Relaxed structures: Im-3m Na(110) on P63/mmc Nd(0001)

13 cells of Na(110) on 13 of Nd(0001), with [1-12] along [5-4-10]; the film is strained by +0.1% and −4.8% in the plane and +2.2% along its normal. The learned potential PET-MAD placed the film on the substrate, for up to three pairs of terminations. DFT then relaxed up to 6 Å on each side of the interface, with the rest of the substrate held and the rest of the film rigid, and the same atoms of each slab alone.

The interface (Na52Nd52), relaxed in r2SCAN+rVV10:
104
Lattice="-1.8454 9.5887 0 -14.7628 -6.3925 0 0 0 34.56" pbc="T T F"
Nd -14.751 -4.271 6.902
Nd -11.06 -4.271 6.902
Nd -12.906 -1.075 6.902
Nd -9.215 -1.075 6.902
Nd -5.524 -1.075 6.902
Nd -14.751 2.121 6.902
Nd -11.06 2.121 6.902
Nd -7.37 2.121 6.902
Nd -3.679 2.121 6.902
Nd -9.215 5.317 6.902
Nd -5.524 5.317 6.902
Nd -1.834 5.317 6.902
Nd -3.679 8.514 6.902
Nd -12.902 -3.207 9.719
Nd -9.211 -3.207 9.719
Nd -14.747 -0.011 9.719
Nd -11.057 -0.011 9.719
Nd -7.366 -0.011 9.719
Nd -3.675 -0.011 9.719
Nd -16.593 3.185 9.719
Nd -12.902 3.185 9.719
Nd -9.211 3.185 9.719
Nd -5.521 3.185 9.719
Nd -1.83 3.185 9.719
Nd -7.366 6.381 9.719
Nd -3.675 6.381 9.719
Nd -12.879 -5.37 12.705
Nd -14.725 -2.17 12.715
Nd -11.024 -2.169 12.719
Nd -7.341 -2.225 12.69
Nd -12.905 1.017 12.718
Nd -9.206 0.997 12.737
Nd -5.516 0.965 12.713
Nd -1.82 1.008 12.71
Nd -11.018 4.202 12.724
Nd -7.328 4.165 12.712
Nd -3.661 4.177 12.724
Nd -5.502 7.382 12.692
Nd -1.833 7.391 12.694
Nd -3.625 -0.082 15.547
Nd -16.529 3.174 15.542
Nd -7.329 6.29 15.535
Nd -12.868 -3.197 15.566
Nd -9.212 -3.22 15.574
Nd -7.371 -0.143 15.567
Nd -14.788 0.016 15.592
Nd -11.115 0.022 15.603
Nd -5.433 3.044 15.588
Nd -9.118 3.148 15.596
Nd -1.741 3.133 15.583
Nd -12.847 3.22 15.562
Nd -3.677 6.329 15.563
Na -14.591 -4.581 18.819
Na -11.057 -4.054 18.826
Na -7.469 -3.061 18.829
Na -13.772 -1.308 18.84
Na -3.335 1.43 18.835
Na -13.803 2.081 18.827
Na -6.507 4.177 18.835
Na -2.732 4.724 18.832
Na -5.914 7.578 18.793
Na -2.49 8.048 18.788
Na -10.148 -0.638 18.921
Na -6.803 0.732 18.912
Na -10.278 2.909 18.912
Na -1.93 -0.175 21.94
Na -15.57 0.256 21.881
Na -12.005 0.962 21.896
Na -4.897 2.551 21.944
Na -1.309 3.235 21.943
Na -4.378 5.985 21.904
Na -12.497 -2.486 21.985
Na -5.467 -0.919 21.969
Na -8.465 1.758 21.978
Na -14.982 3.688 21.956
Na -11.446 4.438 22.012
Na -7.915 5.21 22.011
Na -8.958 -1.721 22.051
Na -14.629 -4.526 25.007
Na -11.081 -3.788 25.007
Na -7.532 -3.051 25.007
Na -14.062 -1.084 25.007
Na -10.513 -0.346 25.007
Na -6.964 0.392 25.007
Na -3.415 1.129 25.007
Na -13.494 2.358 25.007
Na -9.945 3.096 25.007
Na -6.396 3.834 25.007
Na -2.847 4.571 25.007
Na -5.829 7.276 25.007
Na -2.28 8.013 25.007
Na -12.57 -2.433 27.966
Na -9.021 -1.695 27.966
Na -5.472 -0.957 27.966
Na -1.923 -0.22 27.966
Na -15.55 0.272 27.966
Na -12.002 1.01 27.966
Na -8.453 1.747 27.966
Na -4.904 2.485 27.966
Na -1.355 3.222 27.966
Na -14.983 3.714 27.966
Na -11.434 4.452 27.966
Na -7.885 5.189 27.966
Na -4.336 5.927 27.966

The strained slab of Im-3m Na(110) alone (Na52), relaxed in r2SCAN+rVV10:
52
Lattice="-1.8454 9.5887 0 -14.7628 -6.3925 0 0 0 22.4" pbc="T T F"
Na -14.642 -4.543 6.751
Na -11.093 -3.805 6.751
Na -7.544 -3.068 6.751
Na -14.074 -1.101 6.751
Na -10.525 -0.363 6.751
Na -6.977 0.375 6.751
Na -3.428 1.112 6.751
Na -13.506 2.342 6.751
Na -9.957 3.079 6.751
Na -6.409 3.817 6.751
Na -2.86 4.554 6.751
Na -5.841 7.259 6.751
Na -2.292 7.996 6.751
Na -12.584 -2.454 9.711
Na -9.036 -1.716 9.711
Na -5.487 -0.979 9.711
Na -1.938 -0.241 9.711
Na -15.565 0.251 9.711
Na -12.016 0.988 9.711
Na -8.468 1.726 9.711
Na -4.919 2.463 9.711
Na -1.37 3.201 9.711
Na -14.997 3.693 9.711
Na -11.449 4.43 9.711
Na -7.9 5.168 9.711
Na -4.351 5.905 9.711
Na -14.643 -4.548 12.69
Na -11.094 -3.81 12.69
Na -7.546 -3.073 12.69
Na -14.075 -1.106 12.69
Na -10.526 -0.368 12.69
Na -6.978 0.369 12.69
Na -3.429 1.107 12.69
Na -13.507 2.336 12.69
Na -9.959 3.074 12.69
Na -6.41 3.812 12.69
Na -2.861 4.549 12.69
Na -5.842 7.254 12.69
Na -2.293 7.991 12.69
Na -12.583 -2.455 15.649
Na -9.034 -1.717 15.649
Na -5.486 -0.979 15.649
Na -1.937 -0.242 15.649
Na -15.564 0.25 15.649
Na -12.015 0.988 15.649
Na -8.467 1.725 15.649
Na -4.918 2.463 15.649
Na -1.369 3.2 15.649
Na -14.996 3.692 15.649
Na -11.448 4.43 15.649
Na -7.899 5.167 15.649
Na -4.35 5.905 15.649
